Relaxed structures from a DFT study of an O vacancy holding one H in amorphous In-Sn oxide (In:Sn = 9:1)

They can include metastable forms and reference structures, such as a clean host or a free molecule. Learned potentials proposed many of the starting structures, and made any amorphous part.

A periodic cell (HIn54O92Sn6, charge +1), relaxed in r2SCAN:
153
Lattice="12.6583 0 0 0 12.6583 0 0 0 12.6583" pbc="T T T"
O 9.778 3.468 0.048
O 6.452 8.905 0.147
O 10.031 9.305 0.095
In 7.985 10.408 0.202
O 11.202 6.402 0.33
O 3.724 10.048 0.257
O 3.142 3.255 0.438
Sn 5.146 3.106 0.629
O 8.94 12.172 0.723
O 3.868 6.364 0.924
In 11.13 0.393 1.041
In 4.411 11.996 1.019
O 5.422 1.185 1.086
O 7.312 3.111 1.107
In 9.346 7.52 1.077
In 7.544 0.958 1.23
In 1.92 1.69 1.257
In 2.221 4.999 1.333
In 11.873 9.534 1.365
In 2.703 8.272 1.473
O 1.323 9.968 1.57
O 1.007 6.744 1.8
O 6.648 6.804 1.998
In 9.356 3.688 2.053
O 11.661 4.059 2.142
O 8.3 9.12 2.114
O 5.987 11.15 2.116
O 11.618 11.377 2.177
O 9.857 1.594 2.316
In 6.08 9.018 2.265
O 0.26 1.046 2.421
O 9.605 5.854 2.394
Sn 11.81 6.103 2.382
O 2.967 0.119 2.541
O 5.019 4.007 2.518
O 11.091 8.05 2.582
O 1.691 3.37 2.695
In 0.972 11.729 2.778
In 4.747 6.169 2.857
O 4.194 8.32 2.969
O 7.067 1.059 3.317
O 2.82 5.769 3.675
In 7.953 6.192 3.662
In 12.439 2.638 3.772
In 6.314 2.916 3.811
O 8.162 4.053 3.781
In 9.529 0.579 4.12
In 8.752 9.599 4.102
In 6.397 11.845 4.06
O 6.585 9.495 4.33
In 2.903 3.804 4.411
O 12.332 6.185 4.383
O 8.397 11.591 4.417
O 6.047 6.143 4.467
In 3.296 0.331 4.612
O 4.31 2.225 4.6
O 0.65 8.78 4.592
O 1.574 11.861 4.709
O 11.513 0.887 4.813
O 9.024 7.563 4.836
In 11.329 8.011 4.847
In 1.806 7.097 4.908
O 11.073 3.779 5.045
O 10.573 9.927 4.983
O 4.711 11.532 5.223
O 1.175 3.128 5.441
O 8.567 1.732 5.499
In 9.119 3.7 5.715
In 5.125 9.052 5.664
O 6.38 3.556 5.907
In 1.351 10.208 5.86
O 3.076 8.62 5.973
O 3.923 4.982 6.085
In 12.519 4.621 6.34
Sn 5.898 5.503 6.319
O 8.106 5.436 6.543
O 3.234 0.916 6.717
In 4.944 2.3 6.718
O 12.351 11.258 6.739
Sn 11.642 0.578 6.779
O 1.19 6.285 6.767
O 6.214 7.502 6.8
In 8.703 7.48 6.973
O 10.885 7.994 7.025
O 6.15 0.641 7.058
In 10.499 10.253 7.074
H 11.474 2.329 7.218
O 9.885 12.373 7.171
In 8.203 1.01 7.412
O 8.526 9.58 7.37
In 4.503 11.95 7.461
O 4.948 9.882 7.6
O 2.49 11.004 7.553
O 8.993 3.02 7.783
In 2.871 5.291 7.846
In 1.945 2.057 7.917
O 11.258 5.243 7.935
O 1.193 3.978 8.126
O 1.004 8.957 8.1
Sn 3.077 9.11 8.109
O 0.393 0.634 8.27
O 3.864 3.107 8.277
In 12.364 7.184 8.337
O 5.782 5.283 8.395
O 3.689 7.223 8.488
In 7.807 4.586 8.58
In 0.638 11.093 8.692
O 8.095 6.847 8.943
In 5.941 7.438 8.937
In 10.694 3.44 9.008
In 7.749 10.519 8.994
O 11.296 10.506 9.135
O 7.79 12.595 9.238
O 4.524 12.503 9.506
O 10.601 1.398 9.747
O 6.885 3.065 9.755
O 6.444 9.26 9.791
O 0.943 6.498 9.942
In 4.938 3.807 10.015
O 1.727 2.069 10.132
O 3.234 5.038 10.076
O 9.216 4.578 10.184
O 3.213 9.42 10.157
In 1.301 4.243 10.317
O 11.054 7.835 10.286
O 12.044 3.558 10.526
In 9.429 6.619 10.544
O 1.312 11.848 10.518
In 6.202 0.644 10.56
In 12.502 1.005 10.59
In 3.053 7.112 10.6
In 9.355 0.154 10.844
In 3.109 0.688 10.754
O 8.91 10.628 10.774
O 5.106 7.298 10.928
Sn 10.853 9.943 10.977
O 4.754 2.069 11.253
In 5.122 9.709 11.313
In 7.971 3.496 11.649
O 7.863 1.348 11.695
O 11.192 12.047 11.66
In 0.104 7.095 11.817
O 12.556 9.434 11.935
In 1.881 10.292 11.882
O 6.08 11.576 11.88
O 5.899 4.536 11.972
O 8.242 6.603 12.204
O 2.002 7.972 12.153
O 0.895 4.942 12.319
O 2.664 0.065 12.648
O 12.535 1.724 12.612
In 11.792 3.767 12.603
In 6.141 6.628 12.589

A periodic cell (HIn54O92Sn6, charge +1), relaxed in HSE06:
153
Lattice="12.6583 0 0 0 12.6583 0 0 0 12.6583" pbc="T T T"
O 2.629 0.136 0.015
O 9.739 3.603 0.064
O 6.508 9.022 0.137
O 10.087 9.295 0.131
O 3.689 10.022 0.24
In 8.163 10.324 0.312
O 11.252 6.429 0.379
O 3.185 3.277 0.453
Sn 5.18 3.133 0.626
O 8.901 12.163 0.812
O 3.862 6.356 0.94
In 4.412 12.001 0.939
In 11.102 0.395 1.034
O 5.367 1.22 1.135
O 7.316 3.056 1.059
In 9.418 7.488 1.099
In 7.456 0.916 1.208
In 2.233 5.003 1.306
In 2.074 1.721 1.369
In 11.925 9.52 1.381
In 2.709 8.258 1.461
O 1.338 9.939 1.599
O 1.053 6.72 1.86
O 6.635 6.83 1.984
In 9.357 3.683 2.066
O 11.679 4.07 2.14
O 5.981 11.174 2.087
O 11.676 11.395 2.115
In 6.079 9.047 2.246
O 8.329 9.07 2.157
O 9.926 1.623 2.345
O 0.332 1.088 2.377
O 9.615 5.853 2.422
Sn 11.853 6.095 2.401
O 3.012 0.115 2.547
O 5.087 4.037 2.498
O 11.136 8.044 2.596
O 1.743 3.416 2.695
In 1.016 11.755 2.72
In 4.751 6.184 2.858
O 4.216 8.329 2.921
O 7.065 1.079 3.308
In 7.946 6.193 3.649
In 12.417 2.628 3.746
In 6.299 2.92 3.818
O 8.152 4.054 3.774
O 2.872 5.805 3.762
In 6.389 11.864 4.021
In 9.523 0.583 4.104
In 8.714 9.588 4.15
O 6.555 9.512 4.324
In 2.883 3.837 4.443
O 12.318 6.186 4.401
O 8.386 11.594 4.37
O 6.055 6.141 4.471
In 3.294 0.354 4.611
O 4.286 2.262 4.602
O 0.638 8.761 4.662
O 1.595 11.849 4.658
O 11.509 0.865 4.802
In 1.803 7.102 4.943
O 8.994 7.551 4.858
In 11.32 8.006 4.851
O 11.05 3.759 5.032
O 10.536 9.899 5.006
O 4.731 11.607 5.212
O 1.129 3.166 5.378
O 8.581 1.721 5.495
In 9.113 3.686 5.71
In 5.142 9.03 5.685
In 1.364 10.233 5.837
O 6.369 3.555 5.907
O 3.094 8.619 5.972
O 3.943 4.947 6.14
In 12.505 4.599 6.315
Sn 5.902 5.498 6.322
O 8.104 5.412 6.566
O 3.207 0.945 6.697
In 4.922 2.318 6.727
O 12.352 11.243 6.73
Sn 11.653 0.561 6.764
O 1.197 6.249 6.777
O 6.188 7.484 6.817
In 8.736 7.448 6.991
O 10.897 7.971 7.031
O 6.144 0.68 7.078
In 10.508 10.24 7.084
H 11.491 2.298 7.191
O 9.903 12.368 7.188
In 8.2 0.981 7.384
O 8.552 9.549 7.401
In 4.485 11.977 7.43
O 2.479 10.99 7.534
O 4.924 9.918 7.571
O 9 2.988 7.785
O 11.264 5.219 7.897
In 2.863 5.268 7.865
In 1.964 2.012 8.001
O 1.208 3.932 8.128
O 1.023 8.938 8.114
Sn 3.082 9.104 8.094
O 0.398 0.597 8.265
O 3.863 3.094 8.309
In 12.393 7.153 8.306
O 5.801 5.269 8.409
O 3.697 7.221 8.495
In 7.785 4.531 8.567
In 0.642 11.063 8.677
O 8.089 6.856 8.941
In 10.69 3.443 9.011
In 5.945 7.42 8.954
In 7.773 10.467 9.022
O 11.302 10.47 9.137
O 7.792 12.547 9.217
O 4.444 0.066 9.389
O 10.649 1.427 9.784
O 6.859 3.005 9.753
O 6.378 9.281 9.754
O 0.947 6.502 9.924
In 4.934 3.82 10.027
O 3.218 5.035 10.08
O 3.217 9.405 10.142
O 1.66 2.053 10.19
O 9.15 4.566 10.165
In 1.271 4.242 10.315
O 11.028 7.813 10.323
In 6.176 0.712 10.462
O 11.955 3.834 10.529
In 9.408 6.592 10.53
O 1.301 11.798 10.522
In 12.505 0.875 10.618
In 3.069 7.108 10.593
In 9.358 0.136 10.769
In 3.13 0.738 10.811
O 8.905 10.589 10.808
O 5.122 7.303 10.956
Sn 10.864 9.915 10.979
O 4.764 2.118 11.283
In 5.127 9.745 11.32
In 7.974 3.433 11.638
O 11.135 11.985 11.63
O 7.869 1.28 11.665
In 0.095 7.062 11.781
In 1.886 10.207 11.821
O 5.721 11.734 11.781
O 12.563 9.408 11.937
O 5.943 4.554 11.964
O 1.993 7.925 12.143
O 8.267 6.708 12.205
O 0.898 4.924 12.329
O 12.324 1.707 12.546
In 11.767 3.76 12.597
In 6.183 6.635 12.586

A periodic cell (In54O93Sn6), relaxed in r2SCAN:
153
Lattice="12.6583 0 0 0 12.6583 0 0 0 12.6583" pbc="T T T"
O 9.749 3.437 0.086
O 6.443 8.907 0.139
O 10.009 9.312 0.094
O 3.727 10.071 0.246
In 7.972 10.413 0.185
O 11.197 6.405 0.322
O 3.155 3.277 0.466
Sn 5.152 3.114 0.66
O 8.938 12.189 0.678
O 3.886 6.368 0.933
In 11.127 0.422 1.048
In 4.388 12.015 1.004
O 5.412 1.185 1.08
O 7.293 3.11 1.135
In 9.329 7.529 1.076
In 7.534 0.959 1.244
In 1.912 1.716 1.252
In 11.857 9.552 1.347
In 2.227 5.016 1.36
In 2.69 8.268 1.492
O 1.316 9.982 1.552
O 1.008 6.772 1.798
O 6.66 6.811 2.004
In 9.37 3.683 2.091
O 11.666 4.071 2.109
O 8.283 9.145 2.113
O 5.966 11.162 2.108
O 11.612 11.393 2.173
O 9.833 1.572 2.343
In 6.071 9.03 2.254
O 0.242 1.069 2.405
O 9.595 5.86 2.391
Sn 11.8 6.116 2.362
O 2.95 0.139 2.539
O 5.02 4.008 2.558
O 11.065 8.07 2.553
O 1.688 3.375 2.709
In 0.969 11.745 2.759
In 4.758 6.176 2.865
O 4.196 8.329 2.967
O 7.029 1.054 3.316
O 2.822 5.774 3.665
In 7.961 6.184 3.68
In 12.45 2.663 3.779
O 8.162 4.052 3.806
In 6.324 2.91 3.857
In 8.72 9.602 4.113
In 6.364 11.851 4.061
In 9.557 0.556 4.162
O 12.323 6.233 4.331
O 6.558 9.508 4.328
In 2.921 3.816 4.418
O 8.368 11.599 4.434
O 6.05 6.155 4.479
In 3.261 0.358 4.624
O 4.308 2.222 4.621
O 0.652 8.791 4.56
O 1.556 11.864 4.695
O 11.524 0.912 4.846
O 9.018 7.572 4.845
In 11.321 8.037 4.82
O 11.059 3.875 4.908
In 1.735 7.056 4.903
O 10.554 9.954 4.95
O 4.677 11.562 5.221
O 8.543 1.737 5.482
O 1.224 3.114 5.452
In 9.18 3.682 5.734
In 5.12 9.006 5.663
In 1.358 10.2 5.838
O 6.357 3.54 5.945
O 3.068 8.585 5.963
O 3.934 4.978 6.092
Sn 5.909 5.495 6.329
In 12.459 4.456 6.451
O 8.113 5.42 6.538
O 3.164 0.928 6.738
O 1.154 6.226 6.745
O 12.351 11.232 6.717
Sn 11.68 0.594 6.815
In 4.886 2.308 6.755
O 6.211 7.488 6.811
In 8.771 7.446 6.999
O 10.904 8.04 6.998
O 6.115 0.651 7.076
In 10.493 10.273 7.052
O 9.901 12.415 7.18
O 11.773 2.529 7.333
In 8.176 1.018 7.406
O 8.532 9.57 7.368
O 2.487 10.972 7.535
In 4.465 11.953 7.455
O 4.944 9.885 7.576
O 8.977 2.995 7.788
In 1.794 2.08 7.891
In 2.873 5.296 7.851
O 11.178 5.334 7.924
O 1.015 8.916 8.081
Sn 3.087 9.081 8.088
O 1.226 4.044 8.199
O 0.404 0.494 8.338
O 3.803 3.096 8.307
In 12.366 7.137 8.303
O 5.788 5.267 8.409
O 3.712 7.205 8.482
In 7.792 4.536 8.577
In 0.639 11.012 8.684
O 8.114 6.829 8.947
In 5.972 7.421 8.948
In 10.736 3.395 8.991
In 7.75 10.525 8.983
O 11.284 10.492 9.132
O 7.799 12.599 9.24
O 4.496 12.5 9.506
O 6.836 2.997 9.739
O 6.436 9.266 9.772
O 10.619 1.444 9.928
O 0.98 6.547 9.941
In 4.916 3.798 10.021
O 3.237 5.04 10.118
O 3.221 9.398 10.141
O 1.616 2.069 10.154
O 9.148 4.522 10.193
O 11.035 7.819 10.283
In 1.289 4.254 10.354
In 6.186 0.672 10.529
O 11.922 4.004 10.535
In 9.467 6.535 10.541
O 1.327 11.778 10.526
In 12.506 0.831 10.616
In 3.063 7.112 10.601
In 3.078 0.723 10.728
O 8.903 10.621 10.766
In 9.338 0.142 10.903
O 5.12 7.295 10.929
Sn 10.834 9.894 10.962
O 4.716 2.065 11.256
In 5.121 9.721 11.299
O 7.824 1.347 11.71
In 7.954 3.477 11.663
O 11.2 11.985 11.684
In 0.112 7.072 11.806
O 12.54 9.391 11.93
In 1.877 10.237 11.877
O 6.092 11.578 11.854
O 5.909 4.525 11.978
O 8.248 6.612 12.192
O 2.018 7.976 12.165
O 0.924 4.948 12.36
O 2.647 0.118 12.638
O 12.499 1.743 12.572
In 11.758 3.79 12.58
In 6.151 6.625 12.59

A periodic cell (In54O93Sn6), relaxed in HSE06:
153
Lattice="12.6583 0 0 0 12.6583 0 0 0 12.6583" pbc="T T T"
O 2.633 0.174 0.013
O 9.737 3.527 0.089
O 6.436 8.914 0.138
O 10.021 9.341 0.105
O 3.72 10.141 0.183
In 7.978 10.419 0.165
O 11.225 6.454 0.343
O 3.178 3.256 0.454
Sn 5.171 3.106 0.648
O 8.919 12.177 0.755
O 3.843 6.345 0.948
In 11.086 0.408 1.047
O 5.41 1.156 1.005
O 7.295 3.07 1.09
In 9.359 7.552 1.072
In 4.329 12.025 1.057
In 7.511 0.944 1.232
In 1.942 1.738 1.305
In 2.225 4.998 1.309
In 11.875 9.564 1.343
In 2.651 8.231 1.496
O 1.329 9.97 1.57
O 1.029 6.738 1.823
O 6.629 6.806 1.994
In 9.376 3.694 2.091
O 11.662 4.093 2.105
O 8.267 9.129 2.114
O 5.901 11.154 2.117
O 11.654 11.409 2.146
In 6.06 9.034 2.242
O 0.272 1.093 2.424
O 9.866 1.596 2.366
O 9.59 5.884 2.382
Sn 11.806 6.131 2.357
O 5.045 4.003 2.528
O 11.087 8.091 2.549
O 2.955 0.163 2.571
O 1.707 3.421 2.681
In 0.983 11.762 2.754
In 4.742 6.175 2.857
O 4.188 8.327 2.905
O 6.962 1.075 3.292
O 2.853 5.806 3.749
In 7.947 6.19 3.654
In 12.422 2.675 3.77
O 8.158 4.059 3.784
In 6.306 2.928 3.852
In 6.359 11.863 4.034
In 8.695 9.604 4.103
In 9.575 0.56 4.167
O 12.297 6.258 4.319
O 6.532 9.518 4.327
O 8.365 11.612 4.341
In 2.888 3.838 4.423
O 6.046 6.123 4.466
O 4.264 2.251 4.632
O 0.634 8.784 4.631
In 3.263 0.367 4.654
O 1.594 11.828 4.677
O 8.981 7.576 4.839
In 11.301 8.044 4.816
O 11.522 0.906 4.865
O 11.036 3.869 4.921
In 1.711 7.059 4.928
O 10.509 9.938 4.973
O 4.713 11.632 5.243
O 1.173 3.151 5.384
O 8.541 1.722 5.476
In 9.155 3.672 5.721
In 5.13 9.018 5.691
O 6.362 3.54 5.922
In 1.358 10.21 5.859
O 3.08 8.604 5.972
O 3.958 4.912 6.141
Sn 5.918 5.489 6.32
In 12.453 4.413 6.465
O 8.113 5.418 6.543
In 4.877 2.341 6.746
O 12.347 11.239 6.728
Sn 11.675 0.598 6.829
O 3.166 0.937 6.757
O 1.161 6.2 6.753
O 6.183 7.478 6.808
In 8.771 7.45 6.986
O 10.9 8.024 6.996
O 6.098 0.704 7.143
In 10.497 10.27 7.064
O 9.901 12.417 7.18
O 11.737 2.522 7.332
In 8.17 1.016 7.398
O 8.548 9.562 7.396
In 4.47 11.981 7.484
O 4.929 9.916 7.572
O 2.484 10.976 7.552
O 8.96 2.993 7.782
In 2.877 5.292 7.855
O 11.227 5.318 7.942
In 1.851 2.04 7.98
O 1.026 8.918 8.088
Sn 3.09 9.087 8.087
O 1.263 3.999 8.184
O 0.41 0.502 8.334
In 12.388 7.128 8.271
O 3.837 3.054 8.351
O 5.804 5.263 8.394
O 3.703 7.208 8.481
In 7.806 4.548 8.577
In 0.641 11.023 8.69
O 8.111 6.838 8.93
In 5.962 7.397 8.945
In 10.729 3.384 8.986
In 7.745 10.493 9.004
O 11.303 10.474 9.138
O 7.795 12.568 9.217
O 4.487 12.481 9.553
O 6.402 9.248 9.745
O 6.867 3.057 9.775
O 10.637 1.415 9.889
O 0.968 6.537 9.935
In 4.933 3.806 10.032
O 3.232 5.036 10.104
O 3.228 9.374 10.134
O 1.629 2.05 10.191
O 9.171 4.546 10.18
In 1.28 4.257 10.336
O 11.022 7.825 10.314
In 6.204 0.633 10.547
O 11.947 3.89 10.534
In 9.444 6.558 10.525
O 1.315 11.771 10.54
In 12.504 0.833 10.639
In 3.072 7.106 10.594
In 9.35 0.123 10.828
In 3.107 0.744 10.78
O 8.92 10.603 10.752
O 5.125 7.265 10.928
Sn 10.844 9.897 10.969
O 4.761 2.063 11.235
In 5.136 9.733 11.297
In 7.97 3.454 11.646
O 7.873 1.318 11.679
O 11.165 11.975 11.671
In 0.1 7.08 11.78
In 1.882 10.203 11.837
O 6.209 11.53 11.802
O 12.546 9.393 11.935
O 5.909 4.534 11.995
O 8.263 6.676 12.185
O 2.016 7.961 12.155
O 0.9 4.935 12.339
O 12.414 1.714 12.586
In 11.755 3.764 12.579
In 6.178 6.631 12.582

A periodic cell (HIn54O92Sn6, charge +1), relaxed in r2SCAN:
153
Lattice="12.6583 0 0 0 12.6583 0 0 0 12.6583" pbc="T T T"
O 12.557 1.739 0.042
O 9.778 3.401 0.085
O 9.999 9.297 0.125
O 6.454 8.893 0.162
In 7.957 10.425 0.228
O 11.181 6.363 0.316
O 3.719 10.05 0.269
O 3.135 3.231 0.468
Sn 5.139 3.107 0.655
O 3.863 6.341 0.939
O 8.906 12.12 0.924
O 5.397 1.171 1.041
In 4.379 11.994 0.999
In 11.069 0.383 1.111
O 7.304 3.069 1.107
In 9.311 7.513 1.091
In 7.502 0.922 1.245
In 1.893 1.671 1.266
In 2.214 4.99 1.36
In 11.85 9.549 1.37
In 2.689 8.264 1.487
O 1.307 9.98 1.57
O 0.981 6.756 1.758
O 6.646 6.786 2.01
In 9.351 3.675 2.081
O 5.947 11.145 2.124
O 11.66 4.068 2.153
O 8.275 9.101 2.153
O 11.595 11.367 2.235
In 6.062 9.014 2.273
O 9.874 1.605 2.398
O 9.593 5.849 2.402
Sn 11.79 6.11 2.385
O 2.941 0.107 2.521
O 0.252 1.036 2.472
O 5.029 3.997 2.553
O 11.069 8.056 2.57
O 1.683 3.361 2.728
In 0.95 11.719 2.805
In 4.75 6.166 2.876
O 4.181 8.31 2.971
O 7.008 1.033 3.318
O 2.802 5.776 3.656
In 7.956 6.198 3.685
In 12.446 2.647 3.791
O 8.154 4.059 3.8
In 6.329 2.894 3.863
In 8.724 9.599 4.134
In 6.354 11.829 4.075
In 9.527 0.532 4.159
O 6.554 9.493 4.346
In 2.938 3.823 4.414
O 12.33 6.23 4.354
O 6.051 6.183 4.497
O 8.347 11.585 4.519
In 3.268 0.362 4.606
O 4.311 2.224 4.616
O 0.664 8.806 4.598
O 1.538 11.897 4.741
O 11.5 0.904 4.848
In 11.332 8.035 4.848
In 1.76 7.071 4.919
O 9.026 7.566 4.87
O 11.098 3.829 5.002
O 10.562 9.95 4.983
O 4.653 11.552 5.224
O 8.522 1.746 5.459
O 1.274 3.113 5.503
In 9.166 3.683 5.714
In 5.145 8.983 5.702
O 6.363 3.54 5.944
In 1.414 10.21 5.857
O 3.082 8.595 6.006
O 3.944 5.033 6.076
Sn 5.927 5.489 6.34
In 12.498 4.504 6.453
O 8.133 5.4 6.559
O 3.172 0.927 6.728
Sn 11.722 0.545 6.777
In 4.897 2.299 6.751
O 1.159 6.258 6.754
O 12.376 11.2 6.819
O 6.237 7.475 6.855
O 6.122 0.642 7.05
In 8.76 7.437 7.019
O 10.909 8.015 7.035
In 10.47 10.255 7.074
O 9.927 12.405 7.127
In 8.184 0.988 7.363
O 12.044 2.42 7.429
O 8.522 9.552 7.396
In 4.466 11.956 7.446
O 4.959 9.896 7.597
O 2.465 10.968 7.593
In 1.74 2.156 7.714
O 9.049 2.955 7.777
H 0.65 0.434 7.877
In 2.915 5.311 7.858
O 11.224 5.274 7.988
Sn 3.119 9.087 8.137
O 1.253 4.115 8.209
O 1.038 8.867 8.171
O 3.809 3.136 8.269
In 12.376 7.115 8.339
O 5.824 5.237 8.423
O 3.724 7.205 8.53
In 7.853 4.508 8.588
In 0.603 10.878 8.75
In 10.798 3.337 8.968
O 8.136 6.785 8.975
In 5.988 7.368 8.995
In 7.711 10.493 9.003
O 11.227 10.506 9.173
O 7.797 12.572 9.197
O 4.537 12.458 9.503
O 10.751 1.24 9.665
O 6.887 2.99 9.762
O 6.433 9.22 9.805
O 1.59 1.942 9.946
In 4.941 3.783 10.002
O 0.943 6.488 9.992
O 3.248 5.016 10.149
O 9.24 4.475 10.2
O 3.215 9.428 10.177
In 1.304 4.215 10.34
O 11.029 7.816 10.318
O 1.229 11.829 10.469
In 6.208 0.635 10.554
O 12.037 3.537 10.581
In 9.475 6.505 10.575
In 3.049 7.084 10.637
In 9.389 0.12 10.748
In 3.087 0.707 10.657
In 12.501 0.933 10.768
O 8.886 10.628 10.794
O 5.105 7.28 10.963
Sn 10.798 9.861 10.995
O 4.715 2.042 11.214
In 5.119 9.692 11.329
O 7.915 1.268 11.692
In 7.981 3.431 11.661
O 11.143 12.057 11.767
In 0.121 7.079 11.863
O 12.535 9.445 11.94
In 1.871 10.312 11.908
O 6.095 11.559 11.876
O 5.905 4.499 11.977
O 8.243 6.568 12.211
O 2.004 7.999 12.165
O 0.913 4.921 12.341
O 2.627 0.05 12.569
In 11.779 3.791 12.633
In 6.146 6.595 12.606

A periodic cell (HIn54O92Sn6, charge +1), relaxed in HSE06:
153
Lattice="12.6583 0 0 0 12.6583 0 0 0 12.6583" pbc="T T T"
O 12.471 1.716 0.04
O 9.761 3.497 0.088
O 10.011 9.328 0.139
O 6.446 8.908 0.156
O 3.708 10.128 0.194
In 7.967 10.428 0.204
O 11.218 6.422 0.353
O 3.162 3.227 0.465
Sn 5.16 3.107 0.649
O 8.886 12.123 0.943
O 5.397 1.156 0.992
O 3.833 6.323 0.957
In 4.324 12.018 1.027
In 11.037 0.372 1.101
O 7.305 3.042 1.069
In 9.345 7.538 1.092
In 7.483 0.918 1.229
In 1.912 1.706 1.296
In 2.218 4.981 1.327
In 11.871 9.554 1.369
In 2.651 8.223 1.498
O 1.322 9.961 1.582
O 1.014 6.729 1.813
O 6.623 6.789 2.002
In 9.357 3.689 2.08
O 11.656 4.088 2.149
O 5.882 11.145 2.124
O 8.261 9.095 2.155
O 11.645 11.386 2.194
In 6.052 9.024 2.257
O 9.886 1.618 2.394
O 9.588 5.872 2.397
Sn 11.802 6.125 2.381
O 2.945 0.13 2.544
O 0.285 1.066 2.484
O 5.06 3.994 2.532
O 11.09 8.076 2.573
O 1.698 3.403 2.709
In 0.976 11.739 2.779
In 4.743 6.167 2.869
O 4.18 8.311 2.912
O 6.974 1.056 3.3
O 2.84 5.799 3.737
In 7.945 6.198 3.66
In 12.434 2.655 3.786
O 8.16 4.059 3.789
In 6.315 2.909 3.864
In 6.343 11.841 4.042
In 9.513 0.55 4.146
In 8.695 9.597 4.131
O 12.301 6.244 4.347
O 6.524 9.505 4.342
In 2.911 3.838 4.424
O 8.338 11.594 4.44
O 6.053 6.141 4.486
In 3.262 0.375 4.631
O 4.277 2.247 4.63
O 0.643 8.789 4.662
O 1.567 11.863 4.712
In 11.311 8.035 4.846
O 11.477 0.895 4.852
In 1.735 7.067 4.936
O 8.988 7.565 4.867
O 11.088 3.805 5.021
O 10.516 9.928 5.006
O 4.688 11.636 5.246
O 8.524 1.734 5.471
O 1.235 3.125 5.453
In 9.155 3.673 5.71
In 5.156 8.984 5.725
O 6.365 3.531 5.932
In 1.415 10.215 5.86
O 3.093 8.603 6
O 3.971 4.962 6.122
Sn 5.937 5.477 6.334
In 12.505 4.462 6.459
O 8.135 5.388 6.567
O 3.151 0.941 6.749
Sn 11.701 0.534 6.77
In 4.875 2.331 6.753
O 1.17 6.221 6.755
O 6.217 7.461 6.847
O 12.369 11.21 6.813
In 8.762 7.434 7.01
O 10.906 7.994 7.034
O 6.098 0.7 7.137
In 10.474 10.245 7.087
O 9.921 12.402 7.158
In 8.17 0.991 7.37
O 12.065 2.378 7.446
O 8.538 9.54 7.423
In 4.46 11.982 7.473
O 4.935 9.921 7.582
O 2.46 10.96 7.592
In 1.733 2.113 7.785
O 9.061 2.947 7.78
H 0.631 0.4 7.934
In 2.929 5.287 7.869
O 11.261 5.25 7.976
Sn 3.117 9.078 8.12
O 1.28 4.08 8.206
O 1.044 8.864 8.156
O 3.822 3.107 8.316
In 12.401 7.092 8.297
O 5.84 5.233 8.412
O 3.721 7.197 8.518
In 7.864 4.506 8.582
In 0.611 10.875 8.739
In 10.809 3.327 8.974
O 8.132 6.796 8.957
In 5.984 7.353 8.988
In 7.721 10.468 9.024
O 11.253 10.476 9.177
O 7.805 12.547 9.189
O 4.517 12.454 9.541
O 10.784 1.255 9.718
O 6.905 3.026 9.775
O 6.393 9.219 9.766
O 1.568 1.924 9.994
In 4.958 3.795 10.011
O 0.945 6.497 9.974
O 3.243 5.014 10.146
O 9.236 4.496 10.185
O 3.218 9.385 10.159
In 1.291 4.235 10.333
O 11.013 7.811 10.348
O 1.229 11.78 10.487
In 6.223 0.613 10.554
O 12.016 3.638 10.577
In 9.453 6.516 10.558
In 3.068 7.081 10.626
In 9.398 0.105 10.713
In 3.116 0.759 10.698
In 12.516 0.852 10.802
O 8.908 10.606 10.78
O 5.119 7.257 10.959
Sn 10.81 9.855 11.001
O 4.762 2.051 11.202
In 5.134 9.713 11.32
In 7.992 3.414 11.645
O 7.946 1.258 11.664
In 0.105 7.077 11.82
O 6.191 11.529 11.826
O 11.121 12.016 11.757
O 12.538 9.42 11.945
In 1.875 10.23 11.851
O 5.912 4.511 11.988
O 8.262 6.639 12.207
O 2.005 7.968 12.161
O 0.9 4.916 12.341
O 2.617 0.155 12.594
In 11.774 3.772 12.629
In 6.177 6.606 12.597
